Relaxed crystal structures

KCaCl3 (R-3), relaxed in r2SCAN+rVV10:
{"group": "R-3", "cell": {"a": 7.198, "c": 20.189}, "sites": [["K", "6c", 0, 0, 0.141], ["Ca", "6c", 0, 0, 0.341], ["Cl", "18f", 0.0147, 0.3902, 0.9226]]}

KCaF3 (R3c), relaxed in r2SCAN+rVV10:
{"group": "R3c", "cell": {"a": 6.196, "c": 14.833}, "sites": [["K", "6a", 0, 0, 0.268], ["Ca", "6a", 0, 0, 0.0145], ["F", "18b", 0.5773, 0.0028, 0.2628]]}

CsRaF3 (R3c), relaxed in r2SCAN+rVV10:
{"group": "R3c", "cell": {"a": 7.209, "c": 17.012}, "sites": [["Cs", "6a", 0, 0, 0.275], ["Ra", "6a", 0, 0, 0.0141], ["F", "18b", 0.616, 0.0337, 0.2454]]}

NaSrCl3 (R-3), relaxed in r2SCAN+rVV10:
{"group": "R-3", "cell": {"a": 7.224, "c": 18.772}, "sites": [["Na", "6c", 0, 0, 0.1477], ["Sr", "6c", 0, 0, 0.3529], ["Cl", "18f", 0.0377, 0.3638, 0.9154]]}

RbCaCl3 (R-3), relaxed in r2SCAN+rVV10:
{"group": "R-3", "cell": {"a": 7.283, "c": 21.042}, "sites": [["Rb", "6c", 0, 0, 0.1381], ["Ca", "6c", 0, 0, 0.339], ["Cl", "18f", 0.0109, 0.4035, 0.9244]]}
